Relaxed point defects in Bi2OS2 (P4/nmm)

Each is one defect in a periodic cell, named by the atoms that it adds and removes. Nearby atoms may have rearranged, and its site needn't be the most stable one. Unless it was free, the lattice is the bulk crystal's, which may come from another functional.

One interstitial Ni atom (Bi32NiO16S32, charge +4), loosely relaxed in r2SCAN+rVV10:
81
Lattice="7.896 7.896 0 -7.896 7.896 0 0 0 13.9119" pbc="T T T"
O -0.97 0.994 0.027
O -4.937 4.937 0.016
O -0.969 4.922 0.027
O -6.901 6.928 0.017
O -2.964 6.92 0.018
O 0.996 6.885 0.017
O 4.932 6.893 0.018
O -0.998 8.88 0.032
O 2.959 8.876 0.016
O 0.983 10.854 0.009
O -0.998 12.828 0.032
O 1.105 2.958 0.09
O 2.968 4.828 0.108
O -4.928 8.984 0.107
Ni -4.925 10.854 0.056
O -3.049 10.854 0.107
Bi -2.98 4.908 1.289
Bi 0.95 4.973 1.321
Bi 4.978 4.977 1.326
Bi -6.947 8.839 1.32
Bi -2.918 8.835 1.326
Bi 1.007 8.903 1.295
Bi 4.915 8.904 1.288
Bi 1.007 12.805 1.295
S -1.023 2.958 2.602
S 2.949 2.958 2.607
S -4.94 6.874 2.607
S -0.99 6.898 2.617
S 2.956 6.939 2.608
S 6.906 6.914 2.616
S -0.957 10.854 2.611
S 2.955 10.854 2.595
Bi -1.006 2.958 5.106
Bi -4.933 6.884 5.111
Bi -0.983 6.911 5.12
Bi 2.963 6.927 5.111
Bi -4.929 10.854 5.083
Bi -0.933 10.854 5.12
Bi 2.957 10.854 5.116
Bi -0.983 14.797 5.119
S 0.992 0.995 5.479
S -2.955 4.938 5.504
S 0.991 4.921 5.479
S -2.967 8.911 5.491
S 1.002 8.865 5.506
S 4.941 8.875 5.503
S -2.967 12.798 5.491
S 1.001 12.843 5.507
S -0.951 2.958 8.396
S -4.89 6.913 8.423
S -0.951 6.919 8.432
S 3.006 6.898 8.422
S -0.932 10.853 8.406
S 3.006 10.854 8.434
S -0.95 14.789 8.431
S -4.919 10.854 8.495
Bi 0.922 0.954 8.645
Bi 0.922 4.961 8.645
Bi -2.899 8.831 8.671
Bi -2.899 12.876 8.671
Bi -2.979 4.923 8.828
Bi 0.998 8.901 8.826
Bi 4.917 8.889 8.829
Bi 0.998 12.807 8.826
S 1.033 4.89 11.208
S -6.864 8.922 11.207
S -2.963 8.895 11.231
S -2.963 12.812 11.231
S -2.953 4.933 11.345
S 0.994 8.878 11.345
S 4.943 8.879 11.345
S 0.994 12.829 11.345
Bi -4.906 10.853 11.393
Bi 2.952 10.854 12.646
Bi -1.02 2.958 12.692
Bi -4.933 6.867 12.692
Bi -0.987 6.905 12.737
Bi 2.963 6.945 12.692
Bi 6.909 6.907 12.736
Bi -0.969 10.854 12.702
O -2.96 2.958 13.91

One interstitial Ni atom (Bi32NiO16S32), loosely relaxed in r2SCAN+rVV10:
81
Lattice="7.896 7.896 0 -7.896 7.896 0 0 0 13.9119" pbc="T T T"
O 2.957 4.92 0.009
O -4.939 4.952 0.009
O -4.943 8.884 0.009
O -0.976 8.884 0.002
Bi 0.898 0.987 1.186
Bi -2.944 4.93 1.24
Bi 0.975 4.932 1.247
Bi -2.956 8.884 1.248
Bi 4.913 8.884 1.242
Bi -2.944 12.838 1.241
Bi 0.975 12.836 1.247
Bi 0.981 8.884 1.263
S -1.003 2.958 2.571
S -0.981 6.921 2.609
S 2.96 6.898 2.599
S 6.893 6.914 2.571
S -0.981 10.847 2.609
S 2.96 10.87 2.6
S -4.925 6.98 2.669
S -4.925 10.788 2.669
Ni -5.684 8.884 3.677
Bi -0.961 2.961 5.093
Bi -0.94 6.902 5.117
Bi 3.007 6.902 5.102
Bi -0.94 10.866 5.118
Bi 3.006 10.865 5.103
Bi -0.961 14.805 5.094
Bi -4.858 6.895 5.225
Bi -4.858 10.871 5.225
S 0.936 0.988 5.437
S -2.902 4.92 5.504
S 1.002 4.93 5.469
S 1.024 8.883 5.485
S 4.947 8.884 5.474
S -2.902 12.847 5.504
S 1.002 12.838 5.47
S -2.875 8.883 5.6
S -0.963 2.958 8.424
S -0.957 6.904 8.441
S 2.979 6.907 8.431
S -0.957 10.864 8.441
S 2.979 10.861 8.431
S -0.963 14.81 8.424
S -4.904 6.915 8.479
S -4.904 10.854 8.479
Bi 0.987 0.988 8.813
Bi -2.947 4.931 8.796
Bi 0.992 4.935 8.798
Bi -2.937 8.884 8.82
Bi 0.998 8.885 8.799
Bi 4.937 8.884 8.78
Bi -2.947 12.837 8.796
Bi 0.992 12.832 8.797
S 0.971 0.988 11.306
S -2.956 4.938 11.304
S 0.987 4.937 11.3
S -2.939 8.884 11.33
S 0.998 8.884 11.306
S 4.926 8.884 11.288
S -2.955 12.831 11.303
S 0.987 12.831 11.3
Bi -1.02 2.978 12.62
Bi -0.993 6.92 12.649
Bi 6.876 6.894 12.62
Bi -0.993 10.847 12.649
Bi 2.96 2.96 12.669
Bi -4.936 6.913 12.669
Bi 2.943 6.901 12.657
Bi 2.943 10.867 12.657
O -2.974 2.984 13.9
O 0.966 2.978 13.885
O -0.997 4.94 13.91
O -2.959 6.911 13.901
O 0.984 6.902 13.91
O 4.922 6.888 13.9
O 2.957 8.884 13.903
O 6.836 8.884 13.852
O -2.959 10.856 13.901
O 0.984 10.866 13.91
O -0.997 12.827 13.91
O 0.966 14.791 13.885

One interstitial Ni atom (Bi32NiO16S32, charge +1, atomic moments summing to 0.9 μB), loosely relaxed in r2SCAN+rVV10:
81
Lattice="7.896 7.896 0 -7.896 7.896 0 0 0 13.9119" pbc="T T T"
O 2.954 4.908 0.01
O -4.942 4.962 0.007
O -4.947 8.884 0.013
Bi 0.871 0.987 1.102
Bi -2.942 4.922 1.22
Bi 0.964 4.939 1.227
Bi -2.935 8.885 1.233
Bi 4.901 8.885 1.23
Bi -2.942 12.846 1.22
Bi 0.965 12.828 1.226
Bi 0.986 8.884 1.254
S -1.016 2.957 2.565
S -0.97 6.92 2.602
S 2.958 6.893 2.589
S 6.881 6.916 2.568
S -0.97 10.847 2.602
S 2.958 10.875 2.589
S -4.918 7.016 2.734
S -4.931 10.722 2.746
Ni -5.839 8.855 3.628
Bi -0.979 2.977 5.08
Bi -0.905 6.908 5.112
Bi 2.989 6.909 5.095
Bi -0.906 10.863 5.113
Bi 2.988 10.86 5.096
Bi -0.977 14.796 5.083
Bi -4.8 6.856 5.304
Bi -4.806 10.909 5.301
S 0.934 1 5.51
S -2.911 4.935 5.516
S 1.023 4.906 5.479
S 1.034 8.885 5.491
S 4.946 8.886 5.469
S -2.913 12.835 5.512
S 1.025 12.868 5.479
S -2.86 8.886 5.601
S -0.955 2.956 8.427
S -0.951 6.906 8.44
S 2.991 6.905 8.428
S -0.95 10.863 8.44
S 2.991 10.865 8.428
S -0.955 14.814 8.426
S -4.894 6.919 8.472
S -4.894 10.852 8.473
Bi 0.986 0.989 8.848
Bi -2.942 4.927 8.811
Bi 0.997 4.942 8.798
Bi -2.922 8.885 8.833
Bi 1.01 8.884 8.801
Bi 4.932 8.885 8.783
Bi -2.942 12.843 8.81
Bi 0.997 12.828 8.798
S 0.963 0.988 11.327
S -2.956 4.944 11.318
S 0.985 4.936 11.305
S -2.933 8.885 11.338
S 0.998 8.884 11.316
S 4.922 8.883 11.293
S -2.956 12.825 11.317
S 0.984 12.833 11.305
Bi -1.032 2.984 12.593
Bi -0.991 6.922 12.635
Bi 2.939 6.897 12.647
Bi 6.864 6.888 12.592
Bi -0.99 10.846 12.635
Bi 2.939 10.871 12.646
Bi -4.934 6.916 12.662
Bi -4.935 10.852 12.661
O 6.824 8.884 13.83
O -2.976 2.99 13.894
O 0.957 2.975 13.868
O -0.998 4.939 13.906
O -2.957 6.916 13.901
O 0.983 6.893 13.907
O 4.92 6.881 13.895
O -0.966 8.884 13.906
O 2.954 8.884 13.893
O -2.957 10.852 13.902
O 0.983 10.875 13.906
O -0.999 12.829 13.907
O 0.956 14.793 13.868

One interstitial Ni atom (Bi32NiO16S32, charge +3, atomic moments summing to 0.8 μB), relaxed in r2SCAN+rVV10:
81
Lattice="7.896 7.896 0 -7.896 7.896 0 0 0 13.9119" pbc="T T T"
O -0.982 0.991 0.025
Ni 2.952 2.958 0.036
O -0.982 4.925 0.025
O -6.913 6.923 0.017
O -2.978 6.921 0.017
O 0.983 6.889 0.018
O 4.917 6.891 0.017
O -1.012 8.885 0.028
O 2.95 8.877 0.013
O 0.974 10.854 0.005
O 4.926 10.854 0
O -1.012 12.823 0.028
O 2.95 12.832 0.013
O 1.084 2.958 0.094
O 2.952 4.829 0.103
O -4.944 8.982 0.103
O -3.07 10.854 0.099
Bi 0.938 0.944 1.329
Bi -2.99 4.911 1.289
Bi 0.938 4.971 1.33
Bi 4.964 4.973 1.328
Bi -2.932 8.838 1.328
Bi 0.996 8.9 1.293
Bi 4.906 8.901 1.289
Bi 0.997 12.808 1.293
S -1.035 2.958 2.601
S 2.938 2.958 2.636
S -4.955 6.877 2.605
S -1.006 6.903 2.609
S 2.94 6.935 2.605
S 6.889 6.909 2.608
S -0.975 10.854 2.603
S 2.941 10.854 2.596
Bi -1.036 2.958 5.113
Bi 2.937 2.958 5.126
Bi -4.955 6.885 5.116
Bi -1.01 6.907 5.118
Bi 2.941 6.927 5.116
Bi 6.886 6.904 5.117
Bi -0.973 10.854 5.115
Bi 2.941 10.855 5.121
S 0.96 0.989 5.487
S -2.989 4.935 5.506
S 0.961 4.927 5.487
S 4.902 4.915 5.484
S -2.995 8.897 5.484
S 0.967 8.873 5.503
S 4.908 8.877 5.505
S 0.966 12.835 5.504
S -1.002 2.958 8.417
S -4.945 6.911 8.422
S -0.998 6.909 8.426
S 2.951 6.901 8.423
S 6.898 6.903 8.426
S -0.99 10.854 8.41
S 2.951 10.854 8.44
S 2.938 2.958 8.51
Bi 4.981 4.983 8.65
Bi -2.915 8.829 8.649
Bi 0.92 0.937 8.654
Bi 0.92 4.978 8.655
Bi -2.991 4.921 8.823
Bi 0.998 8.893 8.823
Bi 4.904 8.892 8.824
Bi 0.998 12.815 8.822
S 1.013 1.015 11.217
S 1.012 4.901 11.217
S -2.984 8.906 11.22
S -2.984 12.803 11.22
S -2.96 4.933 11.344
S 0.982 8.877 11.342
S 4.935 8.878 11.344
S 0.982 12.831 11.342
Bi -4.927 10.855 11.38
Bi -1.023 2.958 12.695
Bi -4.95 6.877 12.696
Bi -0.999 6.904 12.735
Bi 2.945 6.935 12.696
Bi 6.897 6.908 12.735
Bi -0.976 10.854 12.703
Bi 2.946 10.854 12.651
